Relaxed point defects in OsSSe (P213)

Each is one defect in a periodic cell, named by the atoms that it adds and removes. Nearby atoms may have rearranged, and its site needn't be the most stable one. Unless it was free, the lattice is the bulk crystal's, which may come from another functional.

One interstitial S atom (Os16S17Se16, charge +3, atomic moments summing to 0.9 μB), loosely relaxed in r2SCAN+rVV10:
49
Lattice="5.7928 -5.7928 -5.7928 5.7928 5.7928 -5.7928 5.7928 -5.7928 5.7928" pbc="T T T"
Se 12.383 -0.931 -9.644
Se 9.386 -2.19 -8.041
S 10.252 1.033 -7.729
Se 8.007 -5.063 -6.505
S 6.484 -2.216 -6.475
S 12.294 -2.231 -6.478
Se 7.907 0.717 -6.464
Os 11.604 -0.05 -5.861
Os 8.682 -2.813 -5.774
Se 5.132 -3.614 -5.124
Se 10.92 -3.586 -5.142
S 9.376 -0.678 -5.13
Se 5.118 2.18 -5.114
Se 12.232 -6.519 -3.623
S 13.773 -3.573 -3.618
S 8.145 -3.496 -3.639
Se 6.502 -0.687 -3.591
S 8.046 2.19 -3.568
Os 14.438 -5.746 -3.005
Os 8.76 0.047 -2.955
Os 8.788 -5.725 -2.936
Os 5.903 -2.968 -2.854
Os 11.645 -2.942 -2.878
Os 2.956 0.057 -2.941
Os 5.85 2.815 -2.864
S 6.469 -5.129 -2.267
Se 9.391 -7.992 -2.205
S 10.946 -5.092 -2.23
Se 9.412 -2.172 -2.196
Se 3.574 -2.14 -2.198
S 5.127 0.682 -2.225
S 6.496 -2.197 -0.66
S 12.271 -2.221 -0.723
Se 8.014 0.701 -0.704
Se 8.211 -5.114 -0.518
Os 5.751 -0.046 -0.074
Os 11.552 -0.046 -0.106
Os 11.544 -5.869 -0.039
Os 8.667 -8.644 0.054
Os 2.855 -2.831 0.051
Os 8.679 -2.835 0.063
S 9.351 -0.673 0.646
S 9.435 -6.553 0.746
Se 5.122 -3.583 0.715
S 3.599 -0.679 0.654
Se 6.496 -6.493 2.195
S 8.033 -3.567 2.238
Os 5.846 -2.945 2.944
S 5.122 -5.085 3.548

One interstitial S atom (Os16S17Se16, charge +5, atomic moments summing to 0.9 μB), loosely relaxed in r2SCAN+rVV10:
49
Lattice="5.7928 -5.7928 -5.7928 5.7928 5.7928 -5.7928 5.7928 -5.7928 5.7928" pbc="T T T"
Se 12.333 -0.947 -9.656
Se 9.385 -2.201 -8.04
S 10.262 1.016 -7.721
Se 8.006 -5.067 -6.503
S 6.475 -2.221 -6.467
S 12.293 -2.23 -6.483
Se 7.915 0.7 -6.441
Os 8.679 -2.813 -5.775
Se 5.137 -3.622 -5.127
Se 10.919 -3.575 -5.147
S 9.363 -0.687 -5.122
Se 5.119 2.181 -5.118
Se 12.228 -6.513 -3.618
S 13.777 -3.572 -3.62
S 8.15 -3.466 -3.641
Se 6.495 -0.691 -3.579
Se 12.276 -0.694 -3.604
S 8.057 2.193 -3.565
Os 14.458 -5.738 -2.995
Os 8.764 0.047 -2.961
Os 2.958 0.051 -2.956
Os 8.744 -5.703 -2.922
Os 11.642 -2.95 -2.88
Os 5.864 2.813 -2.869
Os 11.642 -8.738 -2.843
Os 5.91 -3.025 -2.823
S 6.56 -5.149 -2.283
Se 9.385 -7.99 -2.204
S 10.96 -5.091 -2.228
Se 9.414 -2.162 -2.193
Se 3.556 -2.145 -2.202
S 5.116 0.676 -2.222
S 12.269 -2.235 -0.726
Se 8.01 0.705 -0.71
S 6.492 -2.193 -0.644
Se 8.228 -5.084 -0.495
Os 5.81 -5.803 -0.139
Os 11.559 -0.057 -0.104
Os 5.747 -0.039 -0.068
Os 11.523 -5.875 -0.038
Os 2.862 -2.837 0.044
Os 8.671 -8.638 0.06
Os 8.678 -2.824 0.068
S 3.591 -0.676 0.646
S 9.332 -0.665 0.633
Se 5.136 -3.559 0.713
S 9.434 -6.568 0.754
S 8.032 -3.555 2.242
S 5.124 -5.085 3.533

Os in place of one Se atom (Os17S16Se15, charge +2), loosely relaxed in r2SCAN+rVV10:
48
Lattice="5.7928 -5.7928 -5.7928 5.7928 5.7928 -5.7928 5.7928 -5.7928 5.7928" pbc="T T T"
Os 8.743 0.043 -8.742
Se 9.375 -2.198 -8.026
Se 8.014 -5.087 -6.485
Se 13.803 -5.099 -6.471
S 12.259 -2.206 -6.467
Se 8.007 0.711 -6.478
S 6.474 3.615 -6.442
Os 8.644 -2.83 -5.783
Os 11.548 -0.049 -5.842
S 15.189 -6.455 -5.119
Se 10.903 -3.594 -5.128
S 9.382 -0.695 -5.144
Se 5.129 2.197 -5.106
Se 6.485 -6.477 -3.572
Se 12.277 -6.487 -3.588
S 7.977 -3.581 -3.626
S 13.822 -3.596 -3.594
Se 6.463 -0.691 -3.588
S 8.015 2.245 -3.566
Os 2.951 0.04 -2.951
Os 8.76 -5.758 -2.925
Os 8.796 -0.094 -2.894
Os 5.833 2.85 -2.853
Os 5.807 -2.932 -2.847
Os 11.536 -2.904 -2.811
Os 9.284 -2.337 -2.309
Se 9.386 -7.991 -2.203
S 5.129 -5.102 -2.228
S 10.919 -5.129 -2.205
Se 3.568 -2.194 -2.216
S 5.133 0.694 -2.228
S 12.26 -8 -0.682
Se 8.007 -5.109 -0.682
S 6.451 -2.191 -0.681
Os 11.549 -5.836 -0.053
Os 8.702 -2.808 -0.051
Os 5.761 -0.047 -0.05
Os 8.643 -8.636 0.033
Os 2.856 -2.839 0.043
Os 11.559 -0.034 -0.042
Se 10.896 -9.374 0.683
S 9.368 -6.473 0.668
Se 5.111 -3.595 0.685
S 3.578 -0.68 0.677
Se 6.49 -6.483 2.199
S 8.006 -3.598 2.228
Os 5.831 -2.944 2.939
S 5.147 -5.123 3.586

Os in place of one Se atom (Os17S16Se15, charge +4), loosely relaxed in r2SCAN+rVV10:
48
Lattice="5.7928 -5.7928 -5.7928 5.7928 5.7928 -5.7928 5.7928 -5.7928 5.7928" pbc="T T T"
Se 12.265 -0.702 -9.361
Os 8.745 0.044 -8.744
Os 11.627 -2.943 -8.637
Se 9.364 -2.205 -8.036
Se 8.027 -5.094 -6.49
Se 13.802 -5.086 -6.469
S 6.465 -2.199 -6.464
S 12.257 -2.202 -6.462
Se 8.007 0.706 -6.481
S 6.476 3.61 -6.442
Os 11.549 -0.046 -5.838
Os 8.64 -2.841 -5.715
S 9.399 -0.674 -5.155
S 15.178 -6.45 -5.124
Se 10.913 -3.596 -5.128
Se 5.124 2.201 -5.104
S 7.924 -3.654 -3.671
Se 12.279 -6.484 -3.584
S 13.827 -3.591 -3.589
Se 6.472 -0.682 -3.587
S 8.016 2.252 -3.571
Os 2.958 0.04 -2.952
Os 8.748 -5.719 -2.936
Os 8.811 -0.1 -2.894
Os 11.631 -8.735 -2.848
Os 5.877 -2.944 -2.847
Os 11.512 -2.905 -2.803
Os 9.251 -2.354 -2.351
Se 9.386 -7.978 -2.203
S 5.139 -5.109 -2.221
S 10.927 -5.137 -2.196
Se 3.562 -2.206 -2.225
S 5.136 0.686 -2.226
Se 8.002 -5.109 -0.679
S 6.436 -2.18 -0.656
Os 11.548 -5.834 -0.052
Os 8.7 -2.791 -0.092
Os 8.643 -8.633 0.039
Os 2.858 -2.839 0.04
Os 5.764 -0.048 -0.049
Os 11.557 -0.035 -0.041
Se 10.882 -9.368 0.682
S 9.369 -6.465 0.67
Se 5.115 -3.594 0.691
S 3.585 -0.68 0.664
Se 6.489 -6.481 2.206
S 8.007 -3.595 2.24
S 5.157 -5.115 3.587

Os in place of one Se atom (Os17S16Se15, charge +1, atomic moments summing to 0.9 μB), loosely relaxed in r2SCAN+rVV10:
48
Lattice="5.7928 -5.7928 -5.7928 5.7928 5.7928 -5.7928 5.7928 -5.7928 5.7928" pbc="T T T"
Os 8.744 0.04 -8.745
Se 9.382 -2.194 -8.013
Se 8.011 -5.088 -6.485
Se 13.802 -5.093 -6.483
S 12.262 -2.204 -6.47
Se 8.003 0.71 -6.483
S 6.478 3.609 -6.45
Os 8.64 -2.831 -5.784
Os 11.547 -0.046 -5.843
S 15.187 -6.461 -5.117
Se 10.9 -3.594 -5.127
S 9.377 -0.694 -5.134
Se 6.485 -6.484 -3.579
Se 12.278 -6.49 -3.589
S 8.01 -3.582 -3.61
S 13.83 -3.603 -3.6
Se 6.474 -0.698 -3.594
S 8.015 2.236 -3.566
Os 8.747 -5.767 -2.936
Os 2.95 0.036 -2.948
Os 8.762 -0.039 -2.919
Os 5.833 2.845 -2.853
Os 5.814 -2.93 -2.848
Os 11.567 -2.917 -2.825
Os 9.303 -2.334 -2.287
Se 9.389 -7.992 -2.206
S 5.127 -5.101 -2.228
S 10.908 -5.111 -2.205
Se 3.577 -2.197 -2.215
S 5.13 0.692 -2.228
S 12.259 -7.996 -0.681
Se 8.002 -5.103 -0.689
S 6.453 -2.187 -0.686
Os 11.544 -5.833 -0.05
Os 5.759 -0.043 -0.05
Os 8.649 -8.637 0.034
Os 2.857 -2.841 0.04
Os 8.669 -2.807 -0.015
Os 11.558 -0.041 -0.043
Se 10.9 -9.38 0.684
S 9.368 -6.477 0.67
Se 5.11 -3.594 0.69
Se 10.906 -3.589 0.677
S 3.579 -0.685 0.677
Se 6.488 -6.483 2.203
S 8.009 -3.602 2.237
Os 5.833 -2.95 2.948
S 5.138 -5.125 3.581

Os in place of one Se atom (Os17S16Se15, charge +3, atomic moments summing to 1 μB), loosely relaxed in r2SCAN+rVV10:
48
Lattice="5.7928 -5.7928 -5.7928 5.7928 5.7928 -5.7928 5.7928 -5.7928 5.7928" pbc="T T T"
Se 12.272 -0.693 -9.361
Os 8.743 0.044 -8.743
Se 9.368 -2.201 -8.034
Se 8.02 -5.09 -6.488
Se 13.803 -5.093 -6.471
S 12.258 -2.202 -6.465
Se 8.007 0.709 -6.479
S 6.474 3.613 -6.442
Os 8.643 -2.835 -5.753
Os 11.55 -0.046 -5.838
S 15.185 -6.451 -5.121
Se 10.908 -3.594 -5.13
S 9.391 -0.685 -5.149
Se 5.126 2.2 -5.105
Se 12.277 -6.487 -3.585
S 7.952 -3.616 -3.648
S 13.822 -3.594 -3.592
Se 6.468 -0.688 -3.586
S 8.014 2.249 -3.57
Os 2.955 0.04 -2.952
Os 8.755 -5.741 -2.931
Os 8.804 -0.098 -2.894
Os 5.838 -2.939 -2.845
Os 11.523 -2.904 -2.808
Os 5.833 2.848 -2.847
Os 9.267 -2.347 -2.329
Se 9.387 -7.985 -2.204
S 5.133 -5.106 -2.223
S 10.924 -5.132 -2.2
Se 3.562 -2.201 -2.222
S 5.135 0.688 -2.226
S 12.259 -7.994 -0.678
Se 8.006 -5.108 -0.682
S 6.442 -2.184 -0.668
Os 11.548 -5.833 -0.051
Os 8.699 -2.797 -0.071
Os 8.643 -8.634 0.035
Os 2.857 -2.839 0.042
Os 5.764 -0.046 -0.047
Os 11.56 -0.034 -0.038
Se 10.889 -9.37 0.682
S 9.369 -6.47 0.668
Se 5.113 -3.594 0.689
S 3.582 -0.679 0.669
Se 6.49 -6.481 2.203
S 8.007 -3.598 2.233
Os 5.835 -2.945 2.943
S 5.152 -5.121 3.589

Os in place of one S atom (Os17S15Se16, charge +2), loosely relaxed in r2SCAN+rVV10:
48
Lattice="5.7928 -5.7928 -5.7928 5.7928 5.7928 -5.7928 5.7928 -5.7928 5.7928" pbc="T T T"
Se 12.263 -0.699 -9.407
Se 9.397 -2.185 -8.027
S 10.897 0.67 -8.017
S 12.257 -2.216 -6.477
Se 7.996 0.693 -6.493
S 6.477 3.565 -6.468
Os 11.536 -0.058 -5.865
Os 8.596 -2.867 -5.71
Os 14.429 -2.854 -5.745
S 9.36 -0.666 -5.151
Se 10.908 -3.609 -5.115
Se 5.109 2.181 -5.103
Se 12.272 -6.506 -3.601
S 13.821 -3.588 -3.578
Se 6.465 -0.685 -3.604
Se 12.277 -0.708 -3.604
S 8.012 2.204 -3.585
Os 8.104 -3.441 -3.482
Os 8.708 -5.657 -3.001
Os 14.528 -5.736 -2.959
Os 8.714 0.071 -2.973
Os 5.878 -2.988 -2.876
Os 11.681 -2.964 -2.86
Os 5.851 2.841 -2.856
Se 9.381 -8.025 -2.214
S 10.946 -5.127 -2.232
Se 3.567 -2.179 -2.194
S 5.118 0.687 -2.231
Se 9.482 -2.14 -2.115
S 12.235 -8.004 -0.696
Se 7.993 -5.096 -0.683
S 6.452 -2.215 -0.655
Se 2.18 0.681 -0.716
Se 7.989 0.694 -0.703
Os 11.538 -5.865 -0.064
Os 5.735 -0.059 -0.065
Os 11.529 -0.07 -0.071
Os 8.649 -2.865 0.092
Os 2.849 -2.849 0.061
S 3.569 -0.692 0.649
Se 10.875 -9.421 0.659
S 9.361 -6.495 0.661
Se 5.104 -3.606 0.678
S 9.356 -0.695 0.67
S 8.022 -3.59 2.224
Os 8.728 -5.735 2.832
Os 5.844 -2.954 2.938
S 5.121 -5.116 3.545

Os in place of one S atom (Os17S15Se16, charge +4), loosely relaxed in r2SCAN+rVV10:
48
Lattice="5.7928 -5.7928 -5.7928 5.7928 5.7928 -5.7928 5.7928 -5.7928 5.7928" pbc="T T T"
Se 12.229 -0.781 -9.313
Se 9.368 -2.2 -8.033
S 10.865 0.66 -7.97
S 12.225 -2.228 -6.461
Se 7.988 0.695 -6.476
S 6.47 3.585 -6.441
Os 11.525 -0.064 -5.852
Os 5.834 -5.756 -5.757
Os 14.396 -2.842 -5.753
Os 8.63 -2.846 -5.702
S 15.147 -6.455 -5.118
Se 10.904 -3.615 -5.099
S 9.369 -0.68 -5.125
Os 7.458 -4.127 -4.122
Se 12.268 -6.496 -3.599
S 13.791 -3.584 -3.553
Se 6.499 -0.694 -3.605
Se 12.268 -0.709 -3.59
S 8.016 2.203 -3.577
Os 8.732 -5.699 -2.966
Os 14.522 -5.742 -2.941
Os 5.871 -2.961 -2.85
Os 8.747 0.011 -2.936
Os 11.589 -2.954 -2.849
Os 5.832 2.806 -2.846
S 5.135 0.655 -2.25
Se 9.361 -8.056 -2.225
S 10.914 -5.116 -2.217
Se 3.549 -2.197 -2.215
Se 9.381 -2.191 -2.201
Se 2.272 0.663 -0.783
S 12.224 -7.961 -0.72
Se 7.986 -5.083 -0.684
S 6.449 -2.2 -0.667
Se 8 0.69 -0.692
Os 11.529 -5.847 -0.07
Os 5.743 -0.068 -0.063
Os 8.644 -2.845 0.015
Os 2.85 -2.849 0.052
S 9.341 -6.475 0.634
S 3.611 -0.726 0.643
Se 10.8 -9.333 0.651
Se 5.102 -3.612 0.685
Se 10.893 -3.594 0.677
S 8.028 -3.58 2.205
Os 8.743 -5.751 2.806
Os 5.84 -2.95 2.943
S 5.157 -5.111 3.569

Os in place of one S atom (Os17S15Se16, charge -2), loosely relaxed in r2SCAN+rVV10:
48
Lattice="5.7928 -5.7928 -5.7928 5.7928 5.7928 -5.7928 5.7928 -5.7928 5.7928" pbc="T T T"
Se 12.308 -0.726 -9.419
Se 9.428 -2.156 -8.022
S 12.276 -2.198 -6.506
Se 7.983 0.715 -6.506
Os 11.533 -0.052 -5.855
Os 8.638 -2.831 -5.77
Os 14.438 -2.863 -5.744
Os 8.631 2.95 -5.742
Se 10.873 -3.615 -5.094
S 9.383 -0.687 -5.117
Se 5.094 2.171 -5.095
Se 12.293 -6.517 -3.615
S 13.774 -3.611 -3.595
Os 8.062 -3.538 -3.571
Se 6.5 -0.719 -3.606
Se 12.295 -0.721 -3.619
S 8.011 2.191 -3.591
Os 14.53 -5.734 -2.96
Os 8.75 -5.753 -2.934
Os 11.666 -2.955 -2.861
Os 8.738 0.067 -2.944
Os 5.849 2.848 -2.872
Os 5.821 -2.938 -2.816
Se 9.402 -8.009 -2.186
S 5.084 -5.078 -2.199
S 10.918 -5.11 -2.197
Se 3.575 -2.161 -2.183
Se 9.407 -2.196 -2.211
S 5.096 0.707 -2.214
S 12.267 -7.987 -0.714
Se 7.979 -5.077 -0.712
S 6.473 -2.195 -0.678
S 12.273 -2.212 -0.695
Se 2.186 0.706 -0.721
Se 7.984 0.711 -0.716
Os 11.539 -5.856 -0.059
Os 5.743 -0.054 -0.057
Os 11.542 -0.061 -0.065
Os 8.644 -2.857 0.072
Se 10.875 -9.415 0.703
S 9.375 -6.507 0.683
Se 5.084 -3.617 0.7
S 3.588 -0.702 0.683
S 9.375 -0.707 0.678
S 8.002 -3.593 2.193
Os 8.72 -5.734 2.84
Os 5.843 -2.958 2.935
S 5.1 -5.101 3.574

Os in place of one S atom (Os17S15Se16, charge +1, atomic moments summing to 0.9 μB), loosely relaxed in r2SCAN+rVV10:
48
Lattice="5.7928 -5.7928 -5.7928 5.7928 5.7928 -5.7928 5.7928 -5.7928 5.7928" pbc="T T T"
Se 12.273 -0.699 -9.407
Se 9.398 -2.18 -8.033
S 10.898 0.669 -8.021
S 12.26 -2.216 -6.484
Se 7.994 0.698 -6.493
S 6.474 3.571 -6.472
Os 11.54 -0.059 -5.864
Os 8.624 -2.866 -5.734
Os 14.429 -2.855 -5.741
Os 8.637 2.947 -5.736
Se 10.906 -3.615 -5.11
S 9.369 -0.669 -5.139
Se 5.107 2.18 -5.106
Se 12.276 -6.505 -3.6
S 13.812 -3.588 -3.578
Se 6.48 -0.702 -3.607
Se 12.281 -0.71 -3.605
S 8.008 2.207 -3.585
Os 8.073 -3.45 -3.506
Os 8.741 -5.709 -2.976
Os 14.529 -5.734 -2.958
Os 8.733 0.081 -2.962
Os 5.843 -2.978 -2.862
Os 11.674 -2.965 -2.857
Os 5.848 2.846 -2.863
Se 9.38 -8.021 -2.21
S 10.936 -5.121 -2.227
Se 3.558 -2.171 -2.189
S 5.118 0.686 -2.232
Se 9.448 -2.143 -2.141
S 12.249 -8.008 -0.686
Se 7.998 -5.093 -0.694
S 6.454 -2.214 -0.656
Se 2.182 0.688 -0.718
Se 7.989 0.699 -0.705
Os 11.54 -5.864 -0.067
Os 5.738 -0.063 -0.064
Os 11.529 -0.066 -0.072
Os 8.651 -2.864 0.091
Se 10.872 -9.418 0.665
S 9.364 -6.494 0.665
Se 5.101 -3.608 0.682
S 3.571 -0.697 0.663
S 9.359 -0.695 0.67
S 8.014 -3.59 2.215
Os 8.728 -5.732 2.836
Os 5.843 -2.952 2.942
S 5.12 -5.11 3.549

Os in place of one S atom (Os17S15Se16, charge +3, atomic moments summing to 0.9 μB), loosely relaxed in r2SCAN+rVV10:
48
Lattice="5.7928 -5.7928 -5.7928 5.7928 5.7928 -5.7928 5.7928 -5.7928 5.7928" pbc="T T T"
Se 12.253 -0.758 -9.323
Se 9.369 -2.2 -8.045
S 10.867 0.666 -7.969
S 12.239 -2.221 -6.46
Se 7.989 0.701 -6.483
Os 5.829 -5.764 -5.763
Os 14.41 -2.845 -5.751
Os 11.526 -0.06 -5.847
Os 8.651 -2.813 -5.717
Se 10.91 -3.61 -5.102
S 9.371 -0.66 -5.131
Os 7.548 -4.041 -4.036
Se 12.276 -6.505 -3.599
S 13.785 -3.586 -3.559
Se 6.486 -0.692 -3.6
Se 12.262 -0.716 -3.581
S 8.016 2.19 -3.578
Os 8.725 0.028 -2.963
Os 8.763 -5.712 -2.947
Os 14.526 -5.746 -2.949
Os 11.605 -2.972 -2.866
Os 5.855 -2.946 -2.818
Os 5.835 2.818 -2.845
Se 9.24 -2.326 -2.344
Se 9.361 -8.052 -2.222
S 10.939 -5.116 -2.218
Se 3.539 -2.197 -2.212
S 5.131 0.668 -2.244
Se 2.265 0.684 -0.757
S 12.23 -7.957 -0.715
Se 7.991 -5.088 -0.675
S 12.245 -2.207 -0.666
Se 8.007 0.687 -0.704
S 6.447 -2.204 -0.645
Os 11.533 -5.841 -0.068
Os 5.749 -0.067 -0.06
Os 8.624 -2.863 0.032
Os 2.846 -2.847 0.051
S 9.346 -6.48 0.65
S 3.613 -0.724 0.648
Se 10.826 -9.341 0.671
Se 5.098 -3.61 0.693
Se 10.884 -3.587 0.674
S 9.356 -0.686 0.656
S 8.02 -3.582 2.198
Os 8.738 -5.75 2.819
Os 5.84 -2.955 2.948
S 5.131 -5.126 3.568

Os in place of one S atom (Os17S15Se16, charge -1, atomic moments summing to 1.2 μB), loosely relaxed in r2SCAN+rVV10:
48
Lattice="5.7928 -5.7928 -5.7928 5.7928 5.7928 -5.7928 5.7928 -5.7928 5.7928" pbc="T T T"
Se 12.291 -0.718 -9.416
Se 9.415 -2.166 -8.023
S 12.27 -2.205 -6.5
Se 7.986 0.709 -6.505
Os 11.537 -0.054 -5.861
Os 8.633 -2.837 -5.76
Os 14.431 -2.863 -5.74
Os 8.632 2.947 -5.741
Se 10.884 -3.615 -5.1
S 9.381 -0.682 -5.122
Se 12.289 -6.515 -3.611
S 13.792 -3.601 -3.587
Se 6.495 -0.714 -3.615
Se 12.294 -0.717 -3.618
S 8.004 2.194 -3.593
Os 8.065 -3.501 -3.519
Os 14.532 -5.733 -2.96
Os 8.741 0.075 -2.954
Os 8.749 -5.749 -2.945
Os 5.819 -2.951 -2.85
Os 11.673 -2.958 -2.858
Os 5.847 2.846 -2.87
Se 9.399 -8.018 -2.191
S 5.098 -5.096 -2.213
S 10.921 -5.111 -2.207
Se 3.558 -2.163 -2.184
Se 9.439 -2.169 -2.169
S 5.1 0.7 -2.217
S 12.264 -7.993 -0.707
Se 7.987 -5.082 -0.707
S 6.464 -2.202 -0.672
S 12.273 -2.215 -0.691
Se 2.184 0.705 -0.717
Se 7.983 0.706 -0.715
Os 11.54 -5.857 -0.064
Os 5.74 -0.058 -0.058
Os 11.537 -0.061 -0.065
Os 8.644 -2.855 0.08
Se 10.871 -9.417 0.685
S 9.376 -6.504 0.677
Se 5.089 -3.616 0.695
Se 10.887 -3.62 0.693
S 3.579 -0.703 0.676
S 9.37 -0.702 0.676
S 8.002 -3.595 2.198
Os 8.724 -5.734 2.839
Os 5.843 -2.958 2.936
S 5.107 -5.104 3.566

Se in place of one Os atom (Os15S16Se17, charge +4), loosely relaxed in r2SCAN+rVV10:
48
Lattice="5.7928 -5.7928 -5.7928 5.7928 5.7928 -5.7928 5.7928 -5.7928 5.7928" pbc="T T T"
Se 12.341 -0.758 -9.227
Os 8.756 0.047 -8.733
Se 9.377 -2.208 -7.999
Se 13.796 -5.089 -6.48
S 6.478 -2.198 -6.47
Se 8.015 0.673 -6.468
S 6.543 3.403 -6.525
S 12.247 -2.221 -6.445
Os 11.545 -0.049 -5.866
Os 8.642 -2.853 -5.733
Se 10.902 -3.6 -5.114
S 9.367 -0.692 -5.137
S 14.965 -6.535 -5.033
Se 12.246 -6.479 -3.573
S 8.024 -3.577 -3.573
S 13.814 -3.584 -3.558
Se 6.487 -0.696 -3.591
Se 12.285 -0.714 -3.6
S 8.026 2.21 -3.572
Os 8.735 -5.732 -2.973
Os 5.848 -2.951 -2.851
Os 11.631 -2.96 -2.853
Os 8.752 0.046 -2.947
Os 5.838 2.842 -2.864
Os 11.631 -8.744 -2.836
Se 9.367 -7.989 -2.211
S 5.117 -5.095 -2.217
S 10.913 -5.116 -2.215
Se 3.588 -2.199 -2.226
Se 9.378 -2.197 -2.21
S 5.148 0.676 -2.243
Se 2.346 0.753 -0.754
Se 8.009 -5.088 -0.694
S 6.459 -2.2 -0.676
Os 11.538 -5.849 -0.055
Os 5.739 -0.054 -0.058
Se 11.534 -0.073 -0.061
Os 2.859 -2.846 0.041
Os 8.641 -2.827 0.047
Os 8.641 -8.64 0.051
Se 5.126 -3.585 0.647
Se 10.852 -9.265 0.725
S 9.356 -6.457 0.656
Se 10.891 -3.606 0.688
S 3.574 -0.689 0.655
S 8.022 -3.574 2.22
Os 8.726 -5.739 2.826
S 5.058 -5.017 3.345

Se in place of one Os atom (Os15S16Se17, charge +5, atomic moments summing to 0.9 μB), loosely relaxed in r2SCAN+rVV10:
48
Lattice="5.7928 -5.7928 -5.7928 5.7928 5.7928 -5.7928 5.7928 -5.7928 5.7928" pbc="T T T"
Se 12.337 -0.758 -9.23
Os 8.751 0.05 -8.73
Se 9.38 -2.21 -8.005
Se 13.79 -5.092 -6.485
S 6.486 -2.207 -6.485
Se 8.02 0.656 -6.461
S 6.567 3.347 -6.536
S 12.247 -2.22 -6.446
Os 11.543 -0.053 -5.863
Os 8.632 -2.858 -5.742
Os 14.431 -2.851 -5.742
Se 10.905 -3.599 -5.11
S 9.37 -0.693 -5.131
S 14.944 -6.532 -5.027
Se 12.242 -6.469 -3.573
S 8.03 -3.58 -3.573
S 13.818 -3.583 -3.558
Se 6.489 -0.698 -3.594
Se 12.282 -0.704 -3.601
S 8.031 2.212 -3.57
Os 8.734 -5.735 -2.971
Os 5.844 -2.963 -2.862
Os 8.753 0.048 -2.946
Os 5.841 2.838 -2.863
Os 11.634 -8.736 -2.843
Os 11.639 -2.948 -2.837
Se 9.368 -7.99 -2.212
S 5.117 -5.106 -2.214
S 10.906 -5.115 -2.218
Se 3.586 -2.199 -2.227
Se 9.377 -2.195 -2.211
S 5.149 0.671 -2.247
Se 2.356 0.751 -0.757
Se 8.007 -5.09 -0.693
S 6.455 -2.196 -0.683
Os 11.537 -5.855 -0.055
Os 5.737 -0.052 -0.06
Se 11.528 -0.046 -0.053
Os 2.86 -2.841 0.042
Os 8.646 -2.823 0.05
Se 5.128 -3.59 0.643
Se 10.84 -9.218 0.735
S 9.349 -6.449 0.654
Se 10.889 -3.599 0.693
S 3.581 -0.688 0.664
S 8.026 -3.574 2.223
Os 8.724 -5.742 2.829
S 5.058 -5.013 3.347

S in place of one Os atom (Os15S17Se16, charge +4, atomic moments summing to 1.8 μB), loosely relaxed in r2SCAN+rVV10:
48
Lattice="5.7928 -5.7928 -5.7928 5.7928 5.7928 -5.7928 5.7928 -5.7928 5.7928" pbc="T T T"
Se 12.322 -0.749 -9.279
Os 8.744 0.049 -8.73
Se 9.38 -2.208 -8.003
Se 13.801 -5.102 -6.48
S 6.489 -2.213 -6.49
S 12.251 -2.216 -6.453
Se 8.018 0.661 -6.465
S 6.56 3.369 -6.528
Os 11.542 -0.055 -5.862
Os 8.637 -2.857 -5.742
Os 14.437 -2.859 -5.742
Se 10.907 -3.6 -5.111
S 9.37 -0.689 -5.127
S 14.989 -6.526 -5.035
Se 12.247 -6.469 -3.58
S 8.031 -3.582 -3.572
S 13.817 -3.583 -3.559
Se 6.492 -0.702 -3.595
Se 12.272 -0.688 -3.588
S 8.031 2.209 -3.57
Os 8.732 -5.738 -2.97
Os 5.841 -2.968 -2.866
Os 8.75 0.05 -2.948
Os 5.841 2.838 -2.863
Os 11.634 -8.728 -2.849
Os 11.637 -2.941 -2.833
Se 9.369 -7.988 -2.215
S 5.121 -5.115 -2.225
S 10.905 -5.111 -2.222
Se 3.586 -2.198 -2.226
Se 9.376 -2.191 -2.209
S 5.143 0.672 -2.246
Se 8.005 -5.093 -0.696
S 6.456 -2.198 -0.684
Se 2.317 0.744 -0.748
Os 11.535 -5.858 -0.055
Os 5.739 -0.053 -0.063
Os 2.857 -2.838 0.042
S 11.53 -0.035 -0.032
Os 8.646 -2.828 0.05
Se 5.125 -3.598 0.648
Se 10.846 -9.245 0.728
S 9.349 -6.456 0.656
Se 10.888 -3.597 0.693
S 3.574 -0.679 0.657
S 8.023 -3.573 2.22
Os 8.726 -5.739 2.833
S 5.073 -5.024 3.404

S in place of one Os atom (Os15S17Se16, charge +5, atomic moments summing to 0.9 μB), loosely relaxed in r2SCAN+rVV10:
48
Lattice="5.7928 -5.7928 -5.7928 5.7928 5.7928 -5.7928 5.7928 -5.7928 5.7928" pbc="T T T"
Se 12.332 -0.755 -9.252
Os 8.757 0.051 -8.735
Se 9.377 -2.21 -8.005
Se 13.797 -5.102 -6.475
S 6.488 -2.213 -6.48
Se 8.019 0.656 -6.466
S 6.567 3.363 -6.536
S 12.248 -2.218 -6.449
Os 11.545 -0.052 -5.865
Os 8.629 -2.859 -5.741
Os 14.435 -2.859 -5.742
Se 10.904 -3.601 -5.113
S 9.37 -0.692 -5.132
S 14.977 -6.528 -5.034
Se 12.243 -6.471 -3.577
S 8.03 -3.576 -3.574
S 13.817 -3.583 -3.558
Se 6.492 -0.696 -3.594
Se 12.277 -0.699 -3.596
S 8.031 2.212 -3.569
Os 8.727 -5.732 -2.982
Os 5.842 -2.967 -2.869
Os 8.759 0.046 -2.938
Os 5.837 2.843 -2.875
Os 11.638 -8.739 -2.83
Os 11.638 -2.947 -2.834
Se 9.366 -7.991 -2.214
S 5.118 -5.108 -2.215
S 10.903 -5.12 -2.219
Se 3.585 -2.201 -2.229
Se 9.379 -2.195 -2.207
S 5.145 0.672 -2.244
Se 8.008 -5.092 -0.695
S 6.456 -2.195 -0.684
Se 2.319 0.745 -0.748
Os 11.537 -5.858 -0.054
Os 5.737 -0.054 -0.061
Os 2.855 -2.839 0.041
Os 8.651 -2.824 0.05
S 11.54 -0.02 -0.027
Se 5.128 -3.591 0.645
Se 10.839 -9.241 0.734
S 9.35 -6.451 0.658
Se 10.89 -3.595 0.685
S 3.576 -0.682 0.654
S 8.028 -3.574 2.223
Os 8.717 -5.744 2.836
S 5.058 -5.013 3.362
